Relaxed structures: GaAlTe2

In GaAlTe2, every Te atom was replaced by S or Se. Each began in the structure of GaAlTe2, and the atoms and the lattice relaxed within its symmetry.

GaAlTe2 (P-6m2), relaxed in rev-vdW-DF2 (VASP):
{"group": "P-6m2", "cell": {"a": 4.103, "c": 17.023}, "sites": [["Al", "2g", 0, 0, 0.4246], ["Ga", "2i", "2/3", "1/3", 0.0719], ["Te", "2h", "1/3", "2/3", 0.1472], ["Te", "2i", "2/3", "1/3", 0.3491]]}

GaAlTe2 (P-6m2), relaxed in LDA (GPAW):
{"group": "P-6m2", "cell": {"a": 4.025, "c": 16.594}, "sites": [["Al", "2g", 0, 0, 0.4234], ["Ga", "2i", "2/3", "1/3", 0.0725], ["Te", "2h", "1/3", "2/3", 0.1484], ["Te", "2i", "2/3", "1/3", 0.3464]]}

GaAlTe2 (P-6m2), relaxed in r2SCAN+rVV10 (VASP):
{"group": "P-6m2", "cell": {"a": 4.079, "c": 17.197}, "sites": [["Al", "2g", 0, 0, 0.4255], ["Ga", "2i", "2/3", "1/3", 0.0705], ["Te", "2h", "1/3", "2/3", 0.1437], ["Te", "2i", "2/3", "1/3", 0.3517]]}

GaAlTe2 (P-6m2), relaxed in SCAN+rVV10 (VASP):
{"group": "P-6m2", "cell": {"a": 4.076, "c": 17.179}, "sites": [["Al", "2g", 0, 0, 0.4255], ["Ga", "2i", "2/3", "1/3", 0.0706], ["Te", "2h", "1/3", "2/3", 0.1437], ["Te", "2i", "2/3", "1/3", 0.3516]]}

GaAlTe2 (P-6m2), relaxed in vdW-DF-C09 (SIESTA):
{"group": "P-6m2", "cell": {"a": 4.082, "c": 16.819}, "sites": [["Al", "2g", 0, 0, 0.4236], ["Ga", "2i", "2/3", "1/3", 0.0725], ["Te", "2h", "1/3", "2/3", 0.1495], ["Te", "2i", "2/3", "1/3", 0.3463]]}

GaAlS2 (P-6m2), relaxed in rev-vdW-DF2 (VASP):
{"group": "P-6m2", "cell": {"a": 3.586, "c": 15.623}, "sites": [["Al", "2g", 0, 0, 0.4171], ["Ga", "2i", "2/3", "1/3", 0.0785], ["S", "2h", "1/3", "2/3", 0.1488], ["S", "2i", "2/3", "1/3", 0.3493]]}

GaAlS2 (P-6m2), relaxed in SCAN+rVV10 (VASP):
{"group": "P-6m2", "cell": {"a": 3.57, "c": 15.638}, "sites": [["Al", "2g", 0, 0, 0.4173], ["Ga", "2i", "2/3", "1/3", 0.078], ["S", "2h", "1/3", "2/3", 0.1467], ["S", "2i", "2/3", "1/3", 0.351]]}

GaAlS2 (P-6m2), relaxed in vdW-DF-C09 (SIESTA):
{"group": "P-6m2", "cell": {"a": 3.573, "c": 15.438}, "sites": [["Al", "2g", 0, 0, 0.4159], ["Ga", "2i", "2/3", "1/3", 0.0792], ["S", "2h", "1/3", "2/3", 0.1523], ["S", "2i", "2/3", "1/3", 0.3449]]}

GaAlSe2 (P-6m2), relaxed in rev-vdW-DF2 (VASP):
{"group": "P-6m2", "cell": {"a": 3.777, "c": 16.195}, "sites": [["Al", "2g", 0, 0, 0.4204], ["Ga", "2i", "2/3", "1/3", 0.0756], ["Se", "2h", "1/3", "2/3", 0.1489], ["Se", "2i", "2/3", "1/3", 0.3486]]}

GaAlSe2 (P-6m2), relaxed in LDA (GPAW):
{"group": "P-6m2", "cell": {"a": 3.712, "c": 15.862}, "sites": [["Al", "2g", 0, 0, 0.4194], ["Ga", "2i", "2/3", "1/3", 0.076], ["Se", "2h", "1/3", "2/3", 0.1502], ["Se", "2i", "2/3", "1/3", 0.3463]]}

GaAlSe2 (P-6m2), relaxed in r2SCAN+rVV10 (VASP):
{"group": "P-6m2", "cell": {"a": 3.753, "c": 16.242}, "sites": [["Al", "2g", 0, 0, 0.4207], ["Ga", "2i", "2/3", "1/3", 0.0749], ["Se", "2h", "1/3", "2/3", 0.1464], ["Se", "2i", "2/3", "1/3", 0.3505]]}

GaAlSe2 (P-6m2), relaxed in SCAN+rVV10 (VASP):
{"group": "P-6m2", "cell": {"a": 3.75, "c": 16.371}, "sites": [["Al", "2g", 0, 0, 0.4213], ["Ga", "2i", "2/3", "1/3", 0.074], ["Se", "2h", "1/3", "2/3", 0.1452], ["Se", "2i", "2/3", "1/3", 0.3516]]}

GaAlSe2 (P-6m2), relaxed in vdW-DF-C09 (SIESTA):
{"group": "P-6m2", "cell": {"a": 3.763, "c": 16.034}, "sites": [["Al", "2g", 0, 0, 0.4195], ["Ga", "2i", "2/3", "1/3", 0.0761], ["Se", "2h", "1/3", "2/3", 0.1513], ["Se", "2i", "2/3", "1/3", 0.3458]]}

GaAlSe2 (P-6m2), held on the lattice of GaAlTe2, relaxed in r2SCAN+D3(BJ) (VASP):
{"group": "P-6m2", "cell": {"a": 4.075, "c": 17.123}, "sites": [["Al", "2g", 0, 0, 0.4248], ["Ga", "2i", "2/3", "1/3", 0.0718], ["Se", "2h", "1/3", "2/3", 0.1313], ["Se", "2i", "2/3", "1/3", 0.3669]]}

GaAlSe2 (P-6m2), held on the lattice of GaAlTe2, relaxed in rev-vdW-DF2 (VASP):
{"group": "P-6m2", "cell": {"a": 4.103, "c": 17.02}, "sites": [["Al", "2g", 0, 0, 0.4239], ["Ga", "2i", "2/3", "1/3", 0.0731], ["Se", "2h", "1/3", "2/3", 0.1348], ["Se", "2i", "2/3", "1/3", 0.3639]]}

GaAlSe2 (P-6m2), held on the lattice of GaAlTe2, relaxed in SCAN+rVV10 (VASP):
{"group": "P-6m2", "cell": {"a": 4.076, "c": 17.155}, "sites": [["Al", "2g", 0, 0, 0.4249], ["Ga", "2i", "2/3", "1/3", 0.0715], ["Se", "2h", "1/3", "2/3", 0.1312], ["Se", "2i", "2/3", "1/3", 0.3671]]}

GaAlSe2 (P-6m2), held on the lattice of GaAlTe2, relaxed in vdW-DF-C09 (SIESTA):
{"group": "P-6m2", "cell": {"a": 4.082, "c": 16.747}, "sites": [["Al", "2g", 0, 0, 0.4225], ["Ga", "2i", "2/3", "1/3", 0.0741], ["Se", "2h", "1/3", "2/3", 0.1381], ["Se", "2i", "2/3", "1/3", 0.36]]}
